Relaxed structures: In0.125Al0.5Ga0.375P/In0.875Al0.125P on GaAs(001)

Each layer is strained to the substrate's lattice, and an alloy is one quasirandom cell.

A superlattice of the two layers (Al17Ga7In24P48), relaxed in r2SCAN:
96
Lattice="7.9917 0 0 0 7.9917 0 0 0 34.1345" pbc="T T T"
In 0.004 0.005 0.604
Al 0.004 3.99 0.609
Al 3.992 0.008 0.671
Al 3.991 3.992 0.663
P 1.972 3.995 1.962
P 6.019 3.998 1.951
P 2.079 0.002 2.07
P 5.914 0.005 2.058
Al 1.991 2.028 3.322
Ga 6.002 2.033 3.321
Al 1.991 5.965 3.322
Al 6.001 5.968 3.317
P 3.996 2.105 4.598
P 3.997 5.885 4.591
P 7.99 1.999 4.663
P 7.99 5.997 4.659
In 3.994 0 5.999
Ga 7.989 0.003 6.009
Al 3.997 3.995 5.995
Ga 7.99 3.996 5.995
P 2.006 4 7.315
P 5.987 3.996 7.314
P 1.899 0.003 7.422
P 6.087 0.001 7.418
Ga 1.989 2.033 8.676
Ga 6.004 2.029 8.677
Al 1.989 5.968 8.678
Ga 6.004 5.964 8.676
P 3.996 1.998 10.002
P 0 2.101 9.984
P 0.001 5.888 9.979
P 3.997 5.997 10
Al 3.998 0.002 11.338
Al 3.997 3.997 11.322
Al 7.989 3.996 11.379
In 0 7.99 11.394
P 2.015 3.997 12.666
P 5.975 4.001 12.667
P 5.867 0.001 12.785
P 2.127 7.99 12.786
Al 2.04 2.032 14.029
Ga 5.945 2.036 14.036
Al 2.042 5.959 14.035
Al 5.949 5.962 14.042
P 0.001 2.003 15.255
P 0.003 5.988 15.258
P 3.989 2.114 15.406
P 3.993 5.873 15.409
In 0.002 0.002 16.795
In 3.991 0.001 16.82
In 0.003 3.992 16.811
Al 3.993 3.991 16.857
P 5.905 3.99 18.245
P 1.987 0.011 18.341
P 6.002 0.003 18.323
P 2.087 3.983 18.262
In 5.984 2.016 19.827
In 2.008 5.974 19.823
In 5.983 5.974 19.812
In 2.009 2.016 19.865
P 7.986 5.983 21.338
P 4.018 1.998 21.395
P 7.971 2.005 21.378
P 4.001 5.991 21.354
In 4.022 4.014 22.901
In 7.965 4.012 22.9
In 4.021 7.971 22.902
In 7.965 7.97 22.902
P 2.006 -0.001 24.4
P 1.998 3.994 24.38
P 5.993 4.098 24.48
P 5.982 7.887 24.499
In 2.019 2.009 25.914
In 5.978 2.008 25.909
In 2.016 5.98 25.915
Al 5.98 5.979 25.913
P 7.89 5.995 27.303
P 0.002 1.99 27.403
P 4.1 5.9 27.377
P 4 2.088 27.477
Al 4.016 4.018 28.835
In 7.975 4.02 28.879
In 4.016 7.966 28.868
In 7.973 7.962 28.889
P 2.123 4.022 30.251
P 5.869 4.003 30.292
P 2.007 7.971 30.386
P 5.986 7.986 30.428
In 2.047 2.041 31.84
In 5.945 2.04 31.882
In 2.05 5.954 31.884
In 5.945 5.953 31.897
P 0.012 2.115 33.332
P 0.005 5.876 33.353
P 3.984 2.001 33.489
P 3.994 5.994 33.512
